Relaxed structures: R-3m PdCoO2(0001) on Fm-3m NdSb(100)

15 cells of PdCoO2(0001) on 5 of NdSb(100), with [5-720] along [01-3]; the film is strained by +1.4% and −2.4% in the plane and +0.4% along its normal. The learned potential PET-MAD placed the film on the substrate, for up to three pairs of terminations. DFT then relaxed up to 6 Å on each side of the interface, with the rest of the substrate held and the rest of the film rigid, and the same atoms of each slab alone.

The interface (30 Co, 20 Nd, 60 O, 30 Pd and 20 Sb atoms), relaxed in r2SCAN+rVV10:
160
Lattice="4.5158 9.0317 0 -9.0317 4.5158 0 0 0 35.84" pbc="T T F"
Sb -0.003 0.017 6.894
Sb -4.519 4.532 6.894
Sb -0.003 4.532 6.894
Sb -4.519 9.048 6.894
Sb -0.003 9.048 6.894
Nd -2.258 2.276 7.049
Nd -6.774 6.792 7.049
Nd -2.258 6.792 7.049
Nd 2.258 6.792 7.049
Nd -2.258 11.307 7.049
Nd 0 0.011 10.208
Sb -2.262 2.27 10.225
Nd -4.516 4.527 10.208
Nd 0 4.527 10.208
Sb -6.778 6.786 10.225
Sb -2.262 6.786 10.225
Sb 2.254 6.786 10.225
Nd -4.516 9.043 10.208
Nd 0 9.043 10.208
Sb -2.262 11.302 10.225
Nd -2.248 2.26 13.428
Sb -9.028 4.515 13.409
Sb -4.524 4.508 13.406
Sb 0.013 4.513 13.386
Nd -6.778 6.776 13.411
Nd -2.256 6.772 13.424
Nd 2.268 6.772 13.407
Sb -4.523 9.035 13.387
Sb 0.012 9.04 13.4
Nd -2.262 11.287 13.43
Sb -2.251 6.748 16.532
Nd -4.622 4.453 16.623
Nd 0.012 4.59 16.574
Nd -4.508 8.925 16.575
Nd 0.131 9.031 16.611
Nd -4.506 13.538 16.621
Sb -2.132 2.321 16.819
Sb -6.81 6.794 16.847
Sb -2.364 11.186 16.823
Sb 2.312 6.73 16.85
Pd 0.459 6.236 18.937
Pd -5.005 7.345 18.946
Pd -0.563 1.471 18.966
Pd 1.37 3.442 19.018
Pd -1.417 4.059 18.96
Pd -6.814 5.266 18.981
Pd -2.264 6.795 19.044
Pd 2.272 8.303 18.968
Pd -3.137 9.528 18.971
Pd -5.912 10.117 19.031
Pd -3.995 12.1 18.96
Pd -3.24 1.941 19.076
Pd -3.972 4.767 19.075
Pd -0.586 8.866 19.064
Pd -1.31 11.653 19.084
O -0.457 1.357 21.106
O 1.327 3.486 21.11
O -1.366 4.092 21.121
O -6.783 5.253 21.108
O 0.428 6.179 21.108
O -2.267 6.784 21.142
O -4.963 7.384 21.113
O 2.246 8.304 21.102
O -3.171 9.474 21.124
O -5.866 10.073 21.117
O -4.082 12.208 21.108
O -3.194 1.961 21.152
O -4.089 4.669 21.196
O -0.45 8.9 21.194
O -1.34 11.605 21.16
Co -0.179 2.967 22.079
Co -2.886 3.572 22.112
Co -5.601 4.168 22.119
Co -8.309 4.768 22.077
Co 1.627 5.07 22.076
Co -1.074 5.674 22.093
Co -3.789 6.28 22.111
Co -6.501 6.877 22.068
Co 3.439 7.178 22.072
Co 0.732 7.782 22.097
Co -1.984 8.38 22.114
Co -4.689 8.976 22.087
Co 2.538 9.884 22.084
Co -0.173 10.489 22.133
Co -2.895 11.09 22.086
O -8.021 6.37 23.049
O -1.689 2.45 23.06
O -4.405 3.067 23.085
O -7.136 3.656 23.062
O 0.112 4.561 23.057
O -2.594 5.17 23.073
O -5.327 5.781 23.064
O 1.924 6.662 23.052
O -0.786 7.27 23.071
O -3.511 7.878 23.069
O -6.22 8.472 23.051
O 3.72 8.774 23.052
O 1.027 9.373 23.074
O -1.712 9.987 23.073
O -4.414 10.584 23.053
Pd -1.693 2.458 25.057
Pd -4.402 3.061 25.057
Pd -7.112 3.663 25.057
Pd 0.114 4.566 25.057
Pd -2.596 5.168 25.057
Pd -5.305 5.77 25.057
Pd -8.015 6.372 25.057
Pd 1.92 6.673 25.057
Pd -0.79 7.275 25.057
Pd -3.499 7.877 25.057
Pd -6.209 8.48 25.057
Pd 3.726 8.781 25.057
Pd 1.017 9.383 25.057
Pd -1.693 9.985 25.057
Pd -4.402 10.587 25.057
O -1.686 2.463 27.02
O -4.395 3.066 27.02
O -7.105 3.668 27.02
O 0.121 4.571 27.02
O -2.589 5.173 27.02
O -5.298 5.775 27.02
O -8.008 6.377 27.02
O 1.927 6.678 27.02
O -0.783 7.28 27.02
O -3.492 7.883 27.02
O -6.202 8.485 27.02
O 3.733 8.786 27.02
O 1.024 9.388 27.02
O -1.686 9.99 27.02
O -4.395 10.592 27.02
Co -0.5 1.354 28.014
Co -3.209 1.957 28.014
Co 1.306 3.462 28.014
Co -1.403 4.064 28.014
Co -4.113 4.666 28.014
Co -6.822 5.268 28.014
Co 0.403 6.171 28.014
Co -2.306 6.773 28.014
Co -5.016 7.375 28.014
Co 2.21 8.279 28.014
Co -0.5 8.881 28.014
Co -3.209 9.483 28.014
Co -5.919 10.085 28.014
Co -1.403 11.59 28.014
Co -4.113 12.192 28.014
O -0.21 2.956 28.887
O -2.92 3.558 28.887
O -5.629 4.16 28.887
O -8.339 4.763 28.887
O 1.596 5.064 28.887
O -1.114 5.666 28.887
O -3.823 6.268 28.887
O -6.533 6.87 28.887
O 3.402 7.171 28.887
O 0.693 7.773 28.887
O -2.017 8.375 28.887
O -4.726 8.977 28.887
O 2.499 9.88 28.887
O -0.21 10.483 28.887
O -2.92 11.085 28.887

The strained slab of R-3m PdCoO2(0001) alone (30 Co, 60 O and 30 Pd atoms), relaxed in r2SCAN+rVV10:
120
Lattice="4.5158 9.0317 0 -9.0317 4.5158 0 0 0 23.04" pbc="T T F"
Pd -0.471 1.357 6.608
Pd -3.18 1.959 6.608
Pd 1.335 3.464 6.608
Pd -1.374 4.067 6.608
Pd -4.084 4.669 6.608
Pd -6.793 5.271 6.608
Pd 0.432 6.174 6.608
Pd -2.277 6.776 6.608
Pd -4.987 7.378 6.608
Pd 2.239 8.281 6.608
Pd -0.471 8.884 6.608
Pd -3.18 9.486 6.608
Pd -5.89 10.088 6.608
Pd -1.374 11.593 6.608
Pd -4.084 12.195 6.608
O -0.462 1.356 8.656
O -3.172 1.959 8.656
O 1.345 3.464 8.656
O -1.366 4.066 8.656
O -4.075 4.668 8.656
O -6.785 5.27 8.655
O 0.441 6.174 8.656
O -2.268 6.776 8.656
O -4.978 7.378 8.656
O 2.247 8.281 8.656
O -0.462 8.883 8.656
O -3.172 9.485 8.656
O -5.881 10.087 8.656
O -1.365 11.593 8.656
O -4.075 12.195 8.656
Co -0.178 2.957 9.62
Co -2.887 3.559 9.62
Co -5.597 4.161 9.62
Co -8.306 4.763 9.62
Co 1.629 5.064 9.62
Co -1.081 5.666 9.62
Co -3.79 6.268 9.62
Co -6.5 6.87 9.62
Co 3.435 7.171 9.62
Co 0.725 7.773 9.62
Co -1.984 8.376 9.62
Co -4.694 8.978 9.62
Co 2.532 9.881 9.62
Co -0.178 10.483 9.62
Co -2.887 11.085 9.62
O -1.7 2.449 10.59
O -4.41 3.051 10.59
O -7.119 3.653 10.59
O 0.107 4.556 10.59
O -2.603 5.159 10.59
O -5.312 5.761 10.59
O -8.022 6.363 10.59
O 1.913 6.664 10.59
O -0.797 7.266 10.59
O -3.506 7.868 10.59
O -6.216 8.47 10.59
O 3.719 8.771 10.59
O 1.01 9.373 10.59
O -1.7 9.976 10.59
O -4.409 10.578 10.59
Pd -1.694 2.452 12.591
Pd -4.404 3.054 12.591
Pd -7.113 3.657 12.591
Pd 0.112 4.56 12.591
Pd -2.598 5.162 12.591
Pd -5.307 5.764 12.591
Pd -8.017 6.366 12.591
Pd 1.918 6.667 12.591
Pd -0.791 7.269 12.591
Pd -3.501 7.871 12.591
Pd -6.21 8.473 12.591
Pd 3.725 8.774 12.591
Pd 1.015 9.377 12.591
Pd -1.694 9.979 12.591
Pd -4.404 10.581 12.591
O -1.687 2.457 14.554
O -4.397 3.059 14.554
O -7.106 3.662 14.554
O 0.119 4.565 14.554
O -2.591 5.167 14.554
O -5.3 5.769 14.554
O -8.01 6.371 14.554
O 1.925 6.672 14.554
O -0.784 7.274 14.554
O -3.494 7.876 14.554
O -6.203 8.479 14.554
O 3.732 8.78 14.554
O 1.022 9.382 14.554
O -1.687 9.984 14.554
O -4.397 10.586 14.554
Co -0.502 1.348 15.548
Co -3.211 1.95 15.548
Co 1.305 3.456 15.548
Co -1.405 4.058 15.548
Co -4.114 4.66 15.548
Co -6.824 5.262 15.548
Co 0.401 6.165 15.548
Co -2.308 6.767 15.548
Co -5.018 7.369 15.548
Co 2.208 8.273 15.548
Co -0.502 8.875 15.548
Co -3.211 9.477 15.548
Co -5.921 10.079 15.548
Co -1.405 11.584 15.548
Co -4.114 12.186 15.548
O -0.212 2.95 16.421
O -2.922 3.552 16.421
O -5.631 4.154 16.421
O -8.341 4.757 16.421
O 1.594 5.057 16.421
O -1.115 5.66 16.421
O -3.825 6.262 16.421
O -6.534 6.864 16.421
O 3.401 7.165 16.421
O 0.691 7.767 16.421
O -2.018 8.369 16.421
O -4.728 8.971 16.421
O 2.497 9.874 16.421
O -0.212 10.476 16.421
O -2.922 11.079 16.421

The interface (30 Co, 20 Nd, 60 O, 30 Pd and 20 Sb atoms), relaxed in r2SCAN+rVV10:
160
Lattice="4.5158 9.0317 0 -9.0317 4.5158 0 0 0 35.84" pbc="T T F"
Sb -0.003 0.017 6.811
Sb -4.519 4.532 6.811
Sb -0.003 4.532 6.811
Sb -4.519 9.048 6.811
Sb -0.003 9.048 6.811
Nd -2.258 2.276 6.967
Nd -6.774 6.792 6.967
Nd -2.258 6.792 6.967
Nd 2.258 6.792 6.967
Nd -2.258 11.307 6.967
Nd 0 0.011 10.126
Sb -2.262 2.27 10.143
Nd -4.516 4.527 10.126
Nd 0 4.527 10.126
Sb -6.778 6.786 10.143
Sb -2.262 6.786 10.143
Sb 2.254 6.786 10.143
Nd -4.516 9.043 10.126
Nd 0 9.043 10.126
Sb -2.262 11.302 10.143
Nd -2.265 2.276 13.252
Sb -4.512 4.526 13.322
Nd -6.743 6.8 13.252
Nd -2.245 6.785 13.349
Nd 2.276 6.8 13.269
Nd -2.26 11.301 13.339
Sb -9.016 4.532 13.392
Sb 0.004 4.533 13.389
Sb -4.479 9.041 13.425
Sb -0.028 9.042 13.412
Sb -2.237 2.193 16.282
Sb -6.955 6.579 16.279
Sb 2.132 6.643 16.294
Nd -4.578 4.393 16.689
Sb -2.418 6.78 16.876
Sb -2.294 11.059 16.873
Nd -4.927 8.902 17.148
Nd 4.441 8.947 17.149
Nd -0.112 4.384 17.17
Nd 0.239 8.964 17.15
O -0.963 1.077 19.047
O 0.81 3.243 19.031
O -1.84 3.842 18.992
O -4.602 4.431 18.961
O -7.361 5.006 19.012
O -0.069 5.906 19.034
O -2.743 6.553 18.991
O -5.476 7.189 19.01
O 1.689 8.069 19.009
O -6.358 9.803 19.039
O 0.789 10.692 18.993
O -1.927 11.327 18.985
O -4.6 11.98 19.04
O -0.996 8.638 19.065
O -3.704 9.238 19.083
Co -0.699 2.71 20.02
Co -3.402 3.305 19.961
Co -6.134 3.932 19.98
Co 1.124 4.814 20.04
Co -1.588 5.409 20.022
Co -4.316 6.031 19.98
Co -7.021 6.628 19.985
Co 2.904 6.932 20.007
Co 0.205 7.521 20.036
Co -2.503 8.136 20.047
Co 2 9.637 20.018
Co -0.706 10.237 20.027
Co -3.428 10.85 20.041
Co -8.829 4.522 20.079
Co -5.215 8.729 20.09
O -4.926 2.825 20.945
O -3.135 4.901 20.946
O -5.827 5.518 20.944
O 0.502 1.617 20.992
O -2.235 2.216 20.965
O -0.415 4.309 20.989
O 1.402 6.42 20.986
O -1.319 7.016 20.996
O -4.012 7.59 20.996
O -6.742 8.204 20.999
O 3.172 8.522 20.998
O 0.477 9.136 20.989
O -2.239 9.737 21.001
O -4.941 10.365 21.008
O -3.099 12.439 20.992
Pd 0.498 1.611 22.979
Pd -2.222 2.214 22.967
Pd -4.922 2.814 22.959
Pd -0.411 4.314 22.978
Pd -3.122 4.908 22.96
Pd -5.825 5.518 22.961
Pd 1.4 6.423 22.978
Pd -1.311 7.023 22.982
Pd -4.014 7.608 22.983
Pd -6.732 8.221 22.983
Pd 3.192 8.529 22.982
Pd 0.487 9.135 22.979
Pd -2.225 9.735 22.985
Pd -4.929 10.352 22.988
Pd -3.105 12.443 22.981
O 0.499 1.607 24.972
O -2.211 2.209 24.972
O -4.92 2.812 24.972
O -0.405 4.317 24.972
O -3.114 4.919 24.972
O -5.824 5.521 24.972
O 1.402 6.424 24.972
O -1.308 7.026 24.972
O -4.017 7.628 24.972
O -6.727 8.231 24.972
O 3.208 8.532 24.972
O 0.499 9.134 24.972
O -2.211 9.736 24.972
O -4.92 10.338 24.972
O -3.114 12.445 24.972
Co -1.025 1.099 25.935
Co 0.781 3.207 25.935
Co -1.929 3.809 25.935
Co -4.638 4.411 25.935
Co -7.348 5.013 25.935
Co 2.587 5.314 25.935
Co -0.122 5.916 25.935
Co -2.832 6.518 25.935
Co -5.541 7.12 25.935
Co 1.684 8.024 25.935
Co -1.025 8.626 25.935
Co -3.735 9.228 25.935
Co 0.781 10.733 25.935
Co -1.929 11.335 25.935
Co -4.638 11.937 25.935
O -0.74 2.699 26.88
O -3.45 3.301 26.88
O -6.159 3.904 26.88
O -8.869 4.506 26.88
O 1.066 4.807 26.88
O -1.643 5.409 26.88
O -4.353 6.011 26.88
O -7.062 6.613 26.88
O 2.872 6.914 26.88
O 0.163 7.516 26.88
O -2.547 8.118 26.88
O -5.256 8.72 26.88
O 1.969 9.624 26.88
O -0.74 10.226 26.88
O -3.45 10.828 26.88
Pd -0.72 2.714 28.948
Pd -3.43 3.316 28.948
Pd -6.139 3.918 28.948
Pd -8.849 4.52 28.948
Pd 1.086 4.821 28.948
Pd -1.624 5.423 28.948
Pd -4.333 6.025 28.948
Pd -7.043 6.627 28.948
Pd 2.892 6.928 28.948
Pd 0.183 7.531 28.948
Pd -2.527 8.133 28.948
Pd -5.236 8.735 28.948
Pd 1.989 9.638 28.948
Pd -0.72 10.24 28.948
Pd -3.43 10.842 28.948

The strained slab of R-3m PdCoO2(0001) alone (30 Co, 60 O and 30 Pd atoms), relaxed in r2SCAN+rVV10:
120
Lattice="4.5158 9.0317 0 -9.0317 4.5158 0 0 0 23.04" pbc="T T F"
O -0.988 1.114 6.588
O 0.819 3.222 6.589
O -1.89 3.824 6.589
O -4.6 4.426 6.589
O -7.309 5.028 6.589
O 2.625 5.329 6.589
O -0.084 5.931 6.588
O -2.794 6.534 6.588
O -5.503 7.136 6.589
O 1.723 8.039 6.589
O -0.987 8.641 6.589
O -3.697 9.243 6.589
O 0.819 10.748 6.589
O -1.89 11.35 6.588
O -4.6 11.953 6.589
Co -0.698 2.716 7.474
Co -3.407 3.318 7.474
Co -6.117 3.92 7.474
Co -8.826 4.523 7.474
Co 1.108 4.824 7.474
Co -1.601 5.426 7.474
Co -4.31 6.028 7.474
Co -7.02 6.63 7.474
Co 2.915 6.931 7.474
Co 0.206 7.533 7.474
Co -2.504 8.135 7.474
Co -5.214 8.737 7.474
Co 2.012 9.64 7.474
Co -0.698 10.243 7.474
Co -3.407 10.845 7.474
O 0.489 1.607 8.468
O -2.22 2.209 8.467
O -4.93 2.811 8.467
O -0.415 4.316 8.467
O -3.124 4.918 8.467
O -5.833 5.52 8.467
O 1.392 6.423 8.467
O -1.317 7.026 8.467
O -4.027 7.628 8.467
O -6.736 8.23 8.467
O 3.198 8.53 8.467
O 0.489 9.133 8.467
O -2.22 9.735 8.467
O -4.93 10.337 8.467
O -3.124 12.444 8.467
Pd 0.495 1.608 10.446
Pd -2.214 2.21 10.446
Pd -4.924 2.812 10.446
Pd -0.408 4.317 10.446
Pd -3.117 4.919 10.446
Pd -5.827 5.521 10.446
Pd 1.398 6.425 10.446
Pd -1.311 7.027 10.446
Pd -4.021 7.629 10.446
Pd -6.73 8.231 10.446
Pd 3.205 8.532 10.446
Pd 0.495 9.134 10.446
Pd -2.214 9.736 10.446
Pd -4.924 10.338 10.446
Pd -3.117 12.446 10.446
O 0.499 1.608 12.447
O -2.211 2.21 12.447
O -4.92 2.812 12.447
O -0.405 4.317 12.447
O -3.114 4.919 12.447
O -5.824 5.521 12.447
O 1.402 6.425 12.447
O -1.308 7.027 12.447
O -4.017 7.629 12.447
O -6.727 8.231 12.447
O 3.208 8.532 12.447
O 0.499 9.134 12.447
O -2.211 9.736 12.447
O -4.92 10.338 12.447
O -3.114 12.446 12.447
Co -1.026 1.1 13.41
Co 0.781 3.207 13.41
Co -1.929 3.809 13.41
Co -4.638 4.411 13.41
Co -7.348 5.013 13.41
Co 2.587 5.315 13.41
Co -0.122 5.917 13.41
Co -2.832 6.519 13.41
Co -5.541 7.121 13.41
Co 1.684 8.024 13.41
Co -1.026 8.626 13.41
Co -3.735 9.228 13.41
Co 0.781 10.734 13.41
Co -1.929 11.336 13.41
Co -4.638 11.938 13.41
O -0.74 2.7 14.355
O -3.45 3.302 14.355
O -6.159 3.904 14.355
O -8.869 4.506 14.355
O 1.066 4.807 14.355
O -1.644 5.409 14.355
O -4.353 6.011 14.355
O -7.063 6.614 14.355
O 2.872 6.915 14.355
O 0.163 7.517 14.355
O -2.547 8.119 14.355
O -5.256 8.721 14.355
O 1.969 9.624 14.355
O -0.74 10.226 14.355
O -3.45 10.828 14.355
Pd -0.721 2.714 16.423
Pd -3.43 3.316 16.423
Pd -6.14 3.918 16.423
Pd -8.849 4.52 16.423
Pd 1.086 4.821 16.423
Pd -1.624 5.423 16.423
Pd -4.333 6.026 16.423
Pd -7.043 6.628 16.423
Pd 2.892 6.929 16.423
Pd 0.183 7.531 16.423
Pd -2.527 8.133 16.423
Pd -5.236 8.735 16.423
Pd 1.989 9.638 16.423
Pd -0.721 10.24 16.423
Pd -3.43 10.842 16.423
